Relaxed surfaces of Ga2Al4O9 (P-3c1)

Miller indices refer to the conventional cell with roughly a = 4.9 Å, c = 13.3 Å. A slab's termination, or an adsorbate's site, needn't be the most stable one. Unless it was free, the lattice is the bulk crystal's, which may come from another functional.

A (0001) slab (8 Al, 4 Ga and 18 O atoms), relaxed in r2SCAN with the first 11 atoms held:
30
Lattice="4.8293 0 0 -2.4147 4.1823 0 0 0 26.5372" pbc="T T F"
Al 2.415 1.394 11.314
O 3.305 0 12.156
O 0.762 1.32 12.156
O -1.652 2.862 12.156
Al 0 2.788 12.998
Ga 0 0 13.539
O -0.763 1.553 14.363
O 1.451 2.745 14.363
O -0.688 4.067 14.363
Al 2.415 1.394 15.206
Al 0 2.788 15.675
Ga 0 0 7.588
O 0.841 1.536 7.785
O -1.505 2.686 7.785
O 0.664 4.143 7.785
Al 2.415 1.394 8.675
Al 0 2.788 8.933
O 1.719 0.095 9.933
O 3.887 1.441 9.933
O 1.638 2.646 9.933
Ga 0 0 10.791
O 3.117 0.096 16.543
O 0.94 1.435 16.543
O 3.187 2.651 16.543
Ga 0 0 17.553
Al 2.415 1.394 17.845
O 1.569 0.066 18.741
O 3.987 1.325 18.741
O 1.688 2.79 18.741
Al 0 2.788 18.87

A (01-12) slab (24 Al, 12 Ga and 54 O atoms), relaxed in r2SCAN:
90
Lattice="4.8293 0 0 0 15.5745 0 0 0 23.2235" pbc="T T F"
O 4.048 2.156 7.007
O 3.105 4.804 7.022
O 3.196 9.943 7.007
O 4.139 12.591 7.022
O 4.016 7.387 7.085
O 3.228 15.174 7.085
Ga 4.674 3.907 7.393
Ga 2.57 11.694 7.393
Al 2.57 1.272 7.478
Al 2.535 6.484 7.468
Al 4.674 9.06 7.478
Al 4.709 14.271 7.468
O 0.987 0.146 7.942
O 1.428 7.934 7.942
O 1.524 2.764 7.973
O 0.949 5.405 8.01
O 0.89 10.552 7.973
O 1.466 13.192 8.01
Ga 0.036 1.615 8.771
Al 2.379 4.238 8.753
Al 4.825 6.838 8.753
Ga 2.379 9.403 8.771
Al 0.035 12.025 8.753
Al 2.419 14.625 8.753
O 3.115 0.876 9.222
O 4.041 3.513 9.228
O 3.167 6.078 9.169
O 4.129 8.663 9.222
O 3.203 11.3 9.228
O 4.077 13.866 9.169
O 1.624 4.311 10.469
O 0.69 6.945 10.499
O 0.791 12.098 10.469
O 1.725 14.733 10.499
O 0.768 1.746 10.557
O 1.646 9.533 10.557
Al 2.417 0.947 10.912
Al 4.809 3.56 10.889
Ga 2.4 6.185 10.894
Al 4.827 8.735 10.912
Al 2.435 11.348 10.889
Ga 0.015 13.972 10.894
O 3.378 2.385 11.579
O 3.923 5.017 11.612
O 3.378 7.648 11.644
O 3.866 10.172 11.579
O 3.321 12.804 11.612
O 3.866 15.436 11.644
Al 4.827 1.299 12.312
Ga 2.4 3.849 12.329
Al 4.809 6.473 12.335
Al 2.417 9.086 12.312
Ga 0.015 11.636 12.329
Al 2.435 14.26 12.335
O 1.646 0.5 12.666
O 0.69 3.088 12.724
O 0.768 8.287 12.666
O 1.725 10.875 12.724
O 1.624 5.722 12.755
O 0.791 13.51 12.755
O 4.129 1.371 14.001
O 4.041 6.52 13.996
O 3.115 9.158 14.001
O 3.203 14.308 13.996
O 3.167 3.955 14.055
O 4.077 11.742 14.055
Ga 2.379 0.631 14.452
Al 4.825 3.195 14.471
Al 2.379 5.796 14.471
Ga 0.036 8.418 14.452
Al 2.419 10.983 14.471
Al 0.035 13.583 14.471
O 0.949 4.628 15.214
O 1.466 12.416 15.214
O 1.428 2.1 15.281
O 1.524 7.269 15.25
O 0.987 9.887 15.281
O 0.89 15.056 15.25
Al 4.674 0.974 15.746
Al 2.57 8.761 15.746
Al 2.535 3.55 15.755
Ga 4.674 6.126 15.83
Al 4.709 11.337 15.755
Ga 2.57 13.914 15.83
O 4.016 2.646 16.138
O 3.228 10.434 16.138
O 3.196 0.09 16.216
O 3.105 5.229 16.201
O 4.048 7.877 16.216
O 4.139 13.017 16.201

A (11-22) slab (40 Al, 20 Ga and 90 O atoms), relaxed in r2SCAN:
150
Lattice="8.3646 0 0 0 13.9972 0 0 0 25.8531" pbc="T T F"
O 2.885 10.733 7.001
O 5.962 10.973 7.315
O 5.564 8.514 7.473
O 0.001 10.881 7.473
Al 7.11 9.468 7.59
Ga 4.384 10.02 7.617
O 3.944 5.618 7.84
O 1.133 5.693 7.918
O 6.322 5.934 7.944
O 0.013 8.216 7.902
Al 1.523 7.371 8.045
O 3.093 8.083 8.049
Al 1.625 10.972 8.139
Ga 8.352 2.529 8.3
Al 4.798 7.108 8.269
O 3.978 3.345 8.419
Al 5.361 4.471 8.416
Al 2.605 4.639 8.462
O 6.777 3.262 8.609
Al 7.06 11.683 8.573
O 2.67 0.592 8.742
O 8.131 0.804 8.734
O 1.509 3.225 8.776
O 5.252 0.778 8.855
Ga 7.795 6.047 8.985
Ga 4.091 13.319 9.229
O 2.548 12.173 9.345
O 6.988 9.999 9.447
Al 1.224 13.803 9.387
Ga 3.832 1.918 9.512
O 0.048 12.417 9.487
O 1.605 9.863 9.573
O 4.135 9.951 9.613
O 5.62 12.197 9.668
Al 6.638 1.159 9.886
Al 2.977 8.489 9.869
O 1.485 7.367 10.018
Ga 0.036 8.833 10.02
O 5.592 4.821 10.172
O 4.292 7.265 10.151
O 7.237 7.354 10.213
O 2.594 4.939 10.293
O 0.026 4.884 10.378
Al 5.597 10.446 10.586
Al 1.399 3.451 10.65
Al 2.779 10.921 10.723
Al 6.912 3.793 10.802
O 8.237 2.42 10.873
O 5.738 2.332 10.97
O 2.763 2.284 11.079
O 4.111 13.9 11.07
O 1.275 0.017 11.175
Ga 4.243 5.515 11.196
O 6.973 13.969 11.192
Al 1.4 6.01 11.353
Ga 8.326 12.436 11.409
O 2.811 9.171 11.649
Al 5.527 12.911 11.612
O 4.286 11.402 11.698
O 5.774 9.063 11.813
O 6.779 11.398 11.791
O 8.291 9.062 11.918
O 1.441 11.349 11.925
Al 6.996 7.502 11.986
Al 2.813 0.587 12.11
Ga 8.332 1.064 12.284
Ga 4.251 8.041 12.264
O 1.458 4.17 12.383
O 2.893 6.542 12.382
O 5.533 6.483 12.443
O 4.315 4.089 12.63
O 6.816 4.052 12.624
O 0.051 6.457 12.557
Al 5.525 2.559 12.783
Al 1.406 9.649 12.834
Al 6.959 10.014 13.019
Al 2.839 3.107 13.07
O 1.548 1.614 13.229
O 4.05 1.577 13.223
O 8.314 13.206 13.297
O 2.832 13.18 13.411
O 6.907 1.496 13.47
O 5.471 13.122 13.472
Ga 0.032 4.602 13.569
Ga 4.114 11.623 13.589
Al 5.552 5.08 13.743
O 6.923 8.314 13.928
O 0.073 10.602 13.935
Al 1.369 12.162 13.867
O 2.591 10.601 14.04
O 1.586 8.266 14.062
Al 2.837 6.752 14.241
O 4.079 8.261 14.155
O 5.554 10.492 14.204
Ga 0.039 7.228 14.444
Al 6.964 13.653 14.5
Ga 4.121 0.151 14.657
O 7.09 5.649 14.678
O 1.392 5.695 14.661
O 5.602 3.382 14.774
O 4.253 5.764 14.784
O 2.627 3.335 14.883
O 0.128 3.246 14.98
Al 1.453 1.873 15.052
Al 5.585 8.742 15.13
Al 6.966 2.215 15.203
Al 2.767 9.217 15.267
O 8.339 0.782 15.475
O 5.771 0.727 15.56
O 1.127 12.309 15.64
O 2.772 0.845 15.681
O 4.073 12.398 15.702
Ga 8.328 10.83 15.833
O 6.879 12.296 15.835
Al 1.727 4.507 15.968
Al 5.388 11.175 15.984
O 2.744 7.467 16.185
O 4.23 9.712 16.24
Ga 4.532 3.748 16.341
O 6.76 9.8 16.28
O 8.317 7.246 16.366
O 1.377 9.664 16.406
Al 7.141 5.86 16.466
O 5.816 7.491 16.508
Ga 4.274 6.344 16.625
Ga 0.569 13.616 16.869
O 3.113 4.888 16.998
O 6.855 2.441 17.078
O 0.234 4.862 17.119
O 5.695 5.074 17.111
O 1.588 2.404 17.244
Al 1.304 7.98 17.28
Al 5.759 1.027 17.391
Al 3.004 1.195 17.437
O 4.386 2.321 17.434
Ga 0.013 3.138 17.553
Al 3.566 12.556 17.584
Al 6.74 8.691 17.715
O 5.271 11.581 17.804
Al 6.842 12.292 17.808
O 2.042 13.73 17.909
O 7.231 13.97 17.935
O 4.421 0.048 18.013
O 8.352 11.448 17.952
Ga 3.981 9.643 18.237
Al 1.254 10.195 18.263
O 8.363 8.782 18.38
O 2.8 11.149 18.38
O 2.403 8.69 18.538
O 5.48 8.93 18.852

A (11-23) slab (40 Al, 20 Ga and 90 O atoms), relaxed in r2SCAN:
150
Lattice="8.3646 0 0 4.1823 15.0025 0 0 0 24.286" pbc="T T F"
Al 7.088 14.949 7.549
Ga 4.27 4.892 7.556
O 8.223 8.086 7.621
O 5.423 8.168 7.613
O 6.882 13.259 7.56
O 4.017 3.138 7.66
O 6.868 3.103 7.658
O 10.649 8.208 7.679
O 9.702 10.763 7.655
O 9.869 13.186 7.738
O 1.102 3.161 7.776
O 8.192 5.736 7.763
O 3.959 13.149 7.817
O 6.799 0.655 7.926
Ga 8.28 1.716 7.932
Al 9.617 6.757 7.946
Al 11.142 11.791 7.92
O 1.339 0.418 8.017
O 4.304 0.682 8.045
O 2.636 5.485 8.018
Al 6.858 7.049 8.035
Al 5.687 9.824 7.997
O 4.1 10.502 8.029
Ga 8.379 12.156 8.02
Al 5.531 2.027 8.111
O 5.721 5.638 8.133
O 7.164 10.644 8.134
Al 9.248 9.27 8.393
Ga 8.053 4.181 8.676
Ga 3.733 8.359 8.741
Al 2.488 3.427 8.838
Al 5.381 13.486 8.778
Al 11.022 14.125 8.817
O 9.783 6.963 9.734
O 11.088 12.114 9.766
O 2.793 2.005 9.925
O 8.348 2.021 9.859
O 6.801 7.066 9.892
O 5.709 12.082 9.917
Ga 4.204 0.505 10.008
O 5.471 2.072 9.957
Al 5.6 5.549 10.004
O 4.238 6.989 9.953
O 5.642 9.493 9.97
Al 7.124 10.606 10.016
O 8.256 12.1 9.975
O 4.273 14.425 10.024
O 1.56 4.38 10.135
O 4.078 4.483 10.052
O 2.999 9.412 10.15
O 8.459 9.365 10.08
O 6.786 14.428 10.082
Al 1.345 0.904 10.246
Al 2.749 5.847 10.195
Ga 4.157 10.952 10.191
O 6.955 4.333 10.266
O 9.824 14.324 10.298
Ga 8.433 7.494 10.876
Al 7.006 2.491 10.971
Al 9.776 12.505 10.955
Al 5.59 7.947 11.101
Ga 4.162 2.944 11.216
Al 6.947 12.922 11.174
O 5.642 6.002 11.836
O 4.144 0.96 11.949
Al 2.789 9.343 11.937
O 6.974 11.024 11.861
Ga 4.1 14.307 11.9
O 7.035 0.902 12.04
Al 1.341 4.341 11.958
O 2.637 5.84 12.03
O 8.497 5.875 12.042
O 9.94 10.93 11.992
O 1.3 0.817 12.091
O 4.103 10.854 12.104
O 8.232 3.298 12.244
O 9.694 8.27 12.246
O 7.064 8.356 12.195
O 8.444 13.321 12.182
O 5.727 3.333 12.256
Al 7.023 4.832 12.328
O 4.22 8.212 12.337
O 10.972 13.245 12.294
Al 9.758 14.833 12.349
Ga 8.447 9.868 12.386
O 5.573 13.151 12.425
O 2.723 3.171 12.45
Ga 4.202 6.229 13.07
Al 5.6 11.253 13.112
Al 2.775 1.226 13.185
Al 9.723 6.682 13.315
Al 11.136 11.671 13.331
Ga 8.297 1.679 13.41
O 1.409 4.84 14.02
Al 7.02 8.269 14.04
O 11.088 9.851 13.988
Al 5.615 3.325 14.091
Ga 8.39 13.224 14.095
O 9.548 14.763 14.136
O 4.287 4.69 14.234
O 6.805 4.793 14.151
O 5.761 9.747 14.204
O 12.453 14.81 14.206
O 4.126 2.184 14.333
Al 2.765 3.624 14.282
O 2.894 7.1 14.329
Ga 4.16 8.668 14.278
O 8.274 9.75 14.262
O 4.291 12.075 14.311
Al 5.423 13.569 14.27
O 6.905 14.682 14.316
O 1.564 2.107 14.394
O 5.572 7.168 14.361
O 8.381 7.152 14.427
O 6.838 12.093 14.369
O 9.823 12.061 14.52
O 6.946 2.21 14.552
Al 5.877 5.746 15.448
Ga 4.632 0.814 15.545
Al 9.89 10.051 15.469
Al 7.166 10.689 15.508
Ga 8.677 4.992 15.61
Al 11.663 14.905 15.893
O 2.644 3.535 16.153
Al 2.833 7.145 16.175
O 4.06 8.491 16.241
O 5.383 13.531 16.152
Al 1.507 2.124 16.251
Al 7.112 2.416 16.34
O 5.728 3.688 16.268
O 7.025 8.755 16.269
Ga 4.168 12.02 16.266
O 8.447 13.674 16.257
Al 6.86 14.351 16.289
Ga 8.449 7.457 16.354
O 9.93 8.518 16.36
Al 9.77 12.384 16.366
O 8.537 3.437 16.523
O 7.262 6.012 16.51
O 8.588 11.026 16.469
O 11.043 10.989 16.548
O 6.08 0.965 16.607
O 4.348 6.035 16.626
O 9.861 6.07 16.628
O 11.21 13.412 16.631
O 2.941 1.005 16.673
O 8.506 1.087 16.665
Ga 4.095 4.28 16.731
Al 5.459 9.226 16.737
O 5.665 10.917 16.726

A (0001) slab (8 Al, 4 Ga and 18 O atoms), relaxed in r2SCAN:
30
Lattice="4.8293 0 0 -2.4147 4.1823 0 0 0 26.6084" pbc="T T F"
Al 0 2.788 7.733
O 1.655 0.113 7.809
O 3.904 1.377 7.809
O 1.685 2.693 7.809
Ga 0 0 8.664
Al 2.415 1.394 8.987
O 0.772 1.352 9.997
O -1.63 2.838 9.997
O 0.858 4.175 9.997
Al 0 2.788 10.895
Ga 0 0 11.376
O -0.758 1.548 12.226
O 1.453 2.752 12.226
O -0.695 4.065 12.226
Al 2.415 1.394 13.05
Al 0 2.788 13.559
O 3.11 0.117 14.382
O 0.961 1.431 14.382
O 3.173 2.634 14.382
Ga 0 0 15.232
Al 2.415 1.394 15.713
O 1.557 0.008 16.611
O 4.045 1.344 16.611
O 1.643 2.831 16.611
Al 0 2.788 17.622
Ga 0 0 17.944
O 0.73 1.49 18.799
O -1.49 2.805 18.799
O 0.76 4.07 18.799
Al 2.415 1.394 18.875

A (0001) slab (16 Al, 8 Ga and 36 O atoms), relaxed in r2SCAN with the first 32 atoms held:
60
Lattice="4.8293 0 0 -2.4147 4.1823 0 0 0 39.6749" pbc="T T F"
Al 0 2.788 12.998
Ga 0 0 13.539
O -0.763 1.553 14.363
O 1.451 2.745 14.363
O -0.688 4.067 14.363
Al 2.415 1.394 15.206
Al 0 2.788 15.675
O 3.102 0.115 16.518
O 0.963 1.438 16.518
O 3.178 2.629 16.518
Ga 0 0 17.342
Al 2.415 1.394 17.883
O 1.525 0 18.725
O -0.762 1.32 18.725
O 1.652 2.862 18.725
Al 0 2.788 19.567
Ga 0 0 20.108
O 0.763 1.553 20.932
O -1.451 2.745 20.932
O 0.688 4.067 20.932
Al 2.415 1.394 21.775
Al 0 2.788 22.244
O 1.727 0.115 23.087
O 3.866 1.438 23.087
O 1.651 2.629 23.087
Ga 0 0 23.911
Al 2.415 1.394 24.452
O 3.305 0 25.294
O 0.762 1.32 25.294
O -1.652 2.862 25.294
Al 0 2.788 26.136
Ga 0 0 26.677
Ga 0 0 7.586
O 0.84 1.536 7.78
O -1.505 2.687 7.78
O 0.664 4.142 7.78
Al 2.415 1.394 8.669
Al 0 2.788 8.93
O 1.718 0.095 9.928
O 3.888 1.44 9.928
O 1.638 2.647 9.928
Ga 0 0 10.794
Al 2.415 1.394 11.301
O 3.302 0.005 12.156
O 0.768 1.321 12.156
O 3.174 2.857 12.156
O -0.77 1.554 27.501
O 1.453 2.739 27.501
O -0.684 4.072 27.501
Al 2.415 1.394 28.356
Al 0 2.788 28.794
O 3.116 0.095 29.677
O 0.939 1.437 29.677
O 3.189 2.651 29.677
Ga 0 0 30.687
Al 2.415 1.394 30.983
O 1.568 0.066 31.875
O 3.988 1.325 31.875
O 1.688 2.791 31.875
Al 0 2.788 31.998

A (0001) slab (8 Al, 4 Ga and 18 O atoms), relaxed in r2SCAN with the first 11 atoms held:
30
Lattice="4.8346 0 0 -2.4173 4.1869 0 0 0 26.5527" pbc="T T F"
Al 2.417 1.396 11.319
O 3.307 0 12.163
O 0.764 1.323 12.163
O -1.654 2.864 12.163
Al 0 2.791 13.007
Ga 0 0 13.546
O -0.764 1.554 14.372
O 1.453 2.748 14.372
O -0.689 4.072 14.372
Al 2.417 1.396 15.213
Al 0 2.791 15.688
Ga 0 0 7.6
O 0.841 1.537 7.794
O -1.507 2.69 7.794
O 0.666 4.147 7.794
Al 2.417 1.396 8.682
Al 0 2.791 8.941
O 1.72 0.096 9.94
O 3.891 1.442 9.94
O 1.64 2.649 9.94
Ga 0 0 10.799
O 3.12 0.097 16.553
O 0.941 1.437 16.553
O 3.191 2.653 16.553
Ga 0 0 17.563
Al 2.417 1.396 17.854
O 1.571 0.066 18.749
O 3.992 1.328 18.749
O 1.689 2.793 18.749
Al 0 2.791 18.875

A (01-12) slab (24 Al, 12 Ga and 54 O atoms), relaxed in r2SCAN:
90
Lattice="4.8346 0 0 0 15.5913 0 0 0 23.2349" pbc="T T F"
O 4.051 2.159 7.018
O 3.109 4.81 7.032
O 3.201 9.955 7.018
O 4.143 12.605 7.032
O 4.018 7.395 7.095
O 3.234 15.191 7.095
Ga 4.679 3.911 7.404
Ga 2.573 11.707 7.404
Al 2.574 1.273 7.487
Al 2.537 6.491 7.477
Al 4.678 9.069 7.487
Al 4.715 14.286 7.477
O 0.99 0.146 7.949
O 1.428 7.942 7.949
O 1.526 2.767 7.981
O 0.949 5.411 8.017
O 0.892 10.563 7.981
O 1.468 13.207 8.017
Ga 0.037 1.616 8.778
Al 2.382 4.242 8.76
Al 4.83 6.845 8.76
Ga 2.38 9.412 8.778
Al 0.036 12.037 8.76
Al 2.422 14.64 8.76
O 3.119 0.876 9.23
O 4.045 3.518 9.236
O 3.17 6.085 9.177
O 4.133 8.672 9.23
O 3.207 11.314 9.236
O 4.082 13.881 9.177
O 1.625 4.315 10.475
O 0.691 6.953 10.506
O 0.792 12.111 10.475
O 1.727 14.748 10.506
O 0.769 1.747 10.563
O 1.648 9.543 10.563
Al 2.42 0.949 10.919
Al 4.813 3.565 10.896
Ga 2.402 6.192 10.902
Al 4.832 8.744 10.919
Al 2.439 11.36 10.896
Ga 0.015 13.988 10.902
O 3.382 2.388 11.585
O 3.927 5.022 11.617
O 3.87 10.183 11.585
O 3.325 12.818 11.617
O 3.382 7.657 11.65
O 3.87 15.452 11.65
Al 4.832 1.3 12.316
Ga 2.402 3.852 12.333
Al 4.813 6.48 12.339
Al 2.42 9.096 12.316
Ga 0.015 11.648 12.333
Al 2.439 14.275 12.339
O 1.648 0.501 12.671
O 0.691 3.092 12.729
O 0.769 8.297 12.671
O 1.727 10.887 12.729
O 1.625 5.729 12.759
O 0.792 13.525 12.759
O 4.133 1.372 14.005
O 4.045 6.526 13.999
O 3.119 9.168 14.005
O 3.207 14.322 13.999
O 3.17 3.959 14.058
O 4.082 11.755 14.058
Ga 2.38 0.632 14.457
Al 4.83 3.2 14.475
Al 2.382 5.803 14.475
Ga 0.037 8.428 14.457
Al 2.422 10.995 14.475
Al 0.036 13.598 14.475
O 0.949 4.633 15.218
O 1.468 12.429 15.218
O 1.428 2.102 15.286
O 1.526 7.277 15.254
O 0.99 9.898 15.286
O 0.892 15.073 15.254
Al 4.678 0.975 15.748
Al 2.574 8.771 15.748
Al 2.537 3.554 15.758
Ga 4.679 6.133 15.831
Al 4.715 11.349 15.758
Ga 2.573 13.929 15.831
O 4.018 2.649 16.14
O 3.234 10.445 16.14
O 3.201 0.09 16.217
O 3.109 5.235 16.203
O 4.051 7.885 16.217
O 4.143 13.03 16.203

A (11-22) slab (40 Al, 20 Ga and 90 O atoms), relaxed in r2SCAN:
150
Lattice="8.3738 0 0 0 14.0122 0 0 0 25.8667" pbc="T T F"
O 2.888 10.74 7.011
O 5.968 10.98 7.324
O 5.569 8.522 7.487
O 0 10.889 7.484
Al 7.116 9.476 7.602
Ga 4.389 10.029 7.627
O 3.947 5.627 7.855
O 1.134 5.701 7.929
O 0.011 8.224 7.914
O 6.326 5.94 7.958
Al 1.523 7.38 8.06
O 3.095 8.09 8.061
Al 1.626 10.98 8.147
Ga 8.357 2.531 8.327
Al 4.802 7.116 8.283
O 3.979 3.351 8.42
Al 5.364 4.477 8.429
Al 2.606 4.648 8.471
O 6.78 3.266 8.622
Al 7.065 11.692 8.582
O 2.659 0.586 8.743
O 8.128 0.805 8.748
O 1.511 3.23 8.784
O 5.24 0.779 8.862
Ga 7.802 6.054 8.995
Ga 4.086 13.329 9.239
O 2.547 12.183 9.354
Al 1.214 13.816 9.395
Ga 3.812 1.918 9.499
O 6.993 10.01 9.458
O 0.043 12.429 9.496
O 1.605 9.872 9.583
O 4.138 9.962 9.622
O 5.623 12.21 9.675
Al 6.627 1.155 9.892
Al 2.978 8.499 9.879
O 1.487 7.376 10.029
Ga 0.035 8.843 10.03
O 5.596 4.824 10.185
O 4.295 7.275 10.164
O 7.246 7.363 10.224
O 2.596 4.946 10.302
O 0.025 4.891 10.387
Al 5.6 10.457 10.595
Al 1.402 3.458 10.661
Al 2.78 10.933 10.733
Al 6.92 3.797 10.811
O 8.252 2.428 10.882
O 5.751 2.334 10.98
O 2.766 2.285 11.08
O 4.111 13.91 11.077
O 1.272 0.017 11.182
Ga 4.247 5.52 11.207
O 6.975 13.983 11.198
Al 1.402 6.018 11.363
Ga 8.331 12.449 11.419
Al 5.53 12.923 11.619
O 2.813 9.182 11.658
O 4.289 11.413 11.706
O 5.78 9.072 11.821
O 6.784 11.409 11.798
O 8.3 9.072 11.927
O 1.441 11.363 11.933
Al 7.003 7.509 11.997
Al 2.814 0.588 12.115
Ga 8.34 1.068 12.287
Ga 4.257 8.049 12.269
O 1.461 4.176 12.392
O 2.898 6.548 12.39
O 5.54 6.489 12.451
O 4.32 4.092 12.639
O 6.824 4.056 12.634
O 0.052 6.464 12.565
Al 5.53 2.56 12.788
Al 1.407 9.66 12.842
Al 6.967 10.024 13.024
Al 2.843 3.111 13.079
O 1.55 1.615 13.232
O 4.054 1.58 13.227
O 8.322 13.22 13.301
O 2.834 13.194 13.416
O 6.913 1.495 13.475
O 5.476 13.136 13.477
Ga 0.034 4.604 13.58
Ga 4.117 11.635 13.598
Al 5.56 5.084 13.752
O 6.933 8.321 13.934
O 0.073 10.612 13.94
Al 1.371 12.175 13.87
O 2.594 10.612 14.046
O 1.59 8.274 14.068
Al 2.844 6.761 14.248
O 4.084 8.271 14.161
O 5.561 10.502 14.209
Ga 0.043 7.235 14.448
Al 6.972 13.666 14.504
Ga 4.127 0.152 14.66
O 1.399 5.701 14.669
O 7.102 5.655 14.685
O 5.608 3.387 14.787
O 4.263 5.774 14.79
O 2.623 3.338 14.886
O 0.122 3.243 14.984
Al 1.454 1.875 15.056
Al 5.593 8.751 15.134
Al 6.972 2.214 15.205
Al 2.773 9.227 15.272
O 8.349 0.781 15.48
O 5.777 0.726 15.565
O 1.128 12.321 15.642
O 2.778 0.847 15.682
O 4.079 12.409 15.703
Ga 8.339 10.841 15.837
O 6.887 12.308 15.837
Al 1.746 4.517 15.975
Al 5.396 11.185 15.987
O 2.751 7.474 16.192
O 4.236 9.722 16.244
O 6.768 9.812 16.284
Ga 4.561 3.754 16.367
O 8.331 7.255 16.37
O 1.38 9.674 16.409
Al 7.159 5.868 16.472
O 5.827 7.501 16.512
Ga 4.287 6.355 16.628
Ga 0.572 13.63 16.871
O 3.134 4.892 17.005
O 6.863 2.441 17.082
O 0.246 4.867 17.119
O 5.715 5.086 17.124
O 1.593 2.405 17.245
Al 1.308 7.992 17.285
Al 5.768 1.024 17.396
Al 3.01 1.195 17.438
O 4.395 2.32 17.446
Ga 0.016 3.14 17.539
Al 3.572 12.568 17.584
Al 6.748 8.704 17.72
O 5.279 11.594 17.806
Al 6.851 12.304 17.807
O 2.048 13.744 17.909
O 7.24 13.983 17.938
O 4.426 0.045 18.011
O 8.363 11.46 17.952
Ga 3.985 9.655 18.24
Al 1.258 10.208 18.264
O 0 8.795 18.382
O 2.805 11.162 18.379
O 2.406 8.704 18.542
O 5.486 8.944 18.856

A (11-23) slab (40 Al, 20 Ga and 90 O atoms), relaxed in r2SCAN:
150
Lattice="8.3738 0 0 4.1869 15.0186 0 0 0 24.2949" pbc="T T F"
Ga 4.271 4.896 7.576
O 8.233 8.097 7.636
O 5.429 8.179 7.621
O 6.885 13.272 7.57
Al 7.091 14.963 7.562
O 4.012 3.141 7.671
O 6.865 3.102 7.657
O 10.66 8.215 7.689
O 9.71 10.774 7.668
O 9.876 13.197 7.746
O 1.09 3.165 7.783
O 8.198 5.747 7.763
O 3.958 13.163 7.825
O 6.801 0.655 7.935
Ga 8.282 1.715 7.942
Al 11.15 11.803 7.928
O 1.336 0.42 8.025
O 2.636 5.491 8.028
Al 9.625 6.765 7.955
Al 6.864 7.061 8.041
Al 5.691 9.837 8.005
O 4.103 10.515 8.038
Ga 8.385 12.167 8.027
O 4.304 0.681 8.051
Al 5.529 2.027 8.116
O 5.727 5.646 8.139
O 7.168 10.657 8.141
Al 9.263 9.279 8.407
Ga 8.042 4.188 8.664
Ga 3.738 8.367 8.748
Al 2.478 3.428 8.842
Al 5.382 13.498 8.785
Al 11.03 14.139 8.824
O 9.792 6.968 9.743
O 11.098 12.127 9.774
O 2.792 2.006 9.929
O 8.354 2.018 9.865
O 6.807 7.074 9.898
O 5.713 12.095 9.924
Ga 4.206 0.506 10.015
O 5.473 2.075 9.961
Al 5.607 5.557 10.012
O 4.243 6.997 9.959
O 5.647 9.504 9.977
Al 7.129 10.618 10.022
O 8.263 12.113 9.982
O 4.276 14.439 10.031
O 1.568 4.384 10.143
O 4.087 4.492 10.06
O 8.466 9.377 10.092
O 6.793 14.444 10.087
Al 1.344 0.903 10.25
Al 2.752 5.853 10.2
O 3.001 9.423 10.155
Ga 4.16 10.964 10.196
O 6.963 4.338 10.265
O 9.832 14.34 10.304
Ga 8.441 7.5 10.885
Al 7.012 2.494 10.975
Al 9.785 12.518 10.961
Al 5.596 7.957 11.107
Ga 4.166 2.95 11.218
Al 6.954 12.936 11.179
O 5.649 6.008 11.842
Al 2.792 9.352 11.943
O 6.982 11.036 11.866
Ga 4.103 14.322 11.908
O 7.042 0.904 12.044
O 4.148 0.961 11.953
Al 1.342 4.345 11.96
O 2.64 5.846 12.037
O 8.507 5.879 12.048
O 9.952 10.942 11.997
O 1.301 0.818 12.095
O 4.108 10.866 12.109
O 8.241 3.303 12.247
O 7.073 8.365 12.2
O 8.453 13.335 12.186
O 5.734 3.336 12.257
Al 7.032 4.838 12.335
O 4.226 8.222 12.342
O 9.706 8.279 12.251
O 10.983 13.259 12.298
Ga 8.457 9.879 12.386
O 5.579 13.165 12.429
Al 9.768 14.849 12.352
O 2.725 3.174 12.453
Ga 4.208 6.233 13.077
Al 5.607 11.265 13.116
Al 2.778 1.226 13.188
Al 9.735 6.688 13.32
Al 11.15 11.683 13.334
Ga 8.307 1.682 13.41
O 1.411 4.845 14.03
Al 7.03 8.279 14.045
O 11.103 9.861 13.991
Al 5.621 3.33 14.095
Ga 8.401 13.237 14.099
O 9.56 14.778 14.14
O 4.287 4.69 14.235
O 6.806 4.798 14.152
O 5.768 9.757 14.208
O 12.468 14.824 14.203
O 4.131 2.185 14.336
Al 2.766 3.625 14.283
O 2.901 7.108 14.334
Ga 4.167 8.676 14.28
O 8.285 9.762 14.264
O 4.297 12.088 14.313
Al 5.431 13.583 14.273
O 6.913 14.697 14.318
O 1.566 2.108 14.397
O 5.582 7.176 14.366
O 8.394 7.164 14.43
O 6.847 12.106 14.371
O 9.836 12.074 14.521
O 6.956 2.214 14.552
Ga 4.636 0.815 15.547
Al 5.896 5.754 15.452
Al 9.904 10.062 15.471
Al 7.179 10.703 15.51
Ga 8.705 4.995 15.631
Al 11.671 14.922 15.887
O 2.647 3.536 16.156
Al 2.844 7.156 16.178
O 4.07 8.501 16.244
O 5.393 13.544 16.153
Al 1.51 2.122 16.254
Al 7.122 2.418 16.34
O 5.738 3.692 16.267
O 7.037 8.763 16.27
Ga 4.176 12.034 16.268
O 8.458 13.686 16.257
Al 6.87 14.364 16.29
Ga 8.466 7.468 16.353
O 9.946 8.528 16.36
Al 9.784 12.398 16.367
O 8.549 3.435 16.532
O 7.284 6.017 16.512
O 8.603 11.038 16.47
O 11.058 11.004 16.549
O 6.087 0.967 16.606
O 4.361 6.041 16.624
O 9.883 6.081 16.638
O 11.224 13.427 16.627
O 2.945 1.003 16.674
O 8.514 1.085 16.659
Ga 4.102 4.287 16.719
Al 5.47 9.238 16.733
O 5.675 10.929 16.725

A (0001) slab (8 Al, 4 Ga and 18 O atoms), relaxed in r2SCAN:
30
Lattice="4.8346 0 0 -2.4173 4.1869 0 0 0 26.6171" pbc="T T F"
Al 0 2.791 7.746
O 1.657 0.112 7.817
O 3.909 1.379 7.817
O 1.686 2.696 7.817
Ga 0 0 8.67
Al 2.417 1.396 8.993
O 0.772 1.354 10.003
O -1.631 2.841 10.003
O 0.859 4.179 10.003
Al 0 2.791 10.902
Ga 0 0 11.381
O -0.759 1.55 12.231
O 1.454 2.755 12.231
O -0.696 4.069 12.231
Al 2.417 1.396 13.053
Al 0 2.791 13.564
O 3.113 0.118 14.386
O 0.963 1.432 14.386
O 3.176 2.637 14.386
Ga 0 0 15.236
Al 2.417 1.396 15.715
O 1.558 0.008 16.614
O 4.049 1.345 16.614
O 1.645 2.833 16.614
Al 0 2.791 17.624
Ga 0 0 17.947
O 0.732 1.491 18.8
O -1.492 2.807 18.8
O 0.76 4.075 18.8
Al 2.417 1.396 18.871
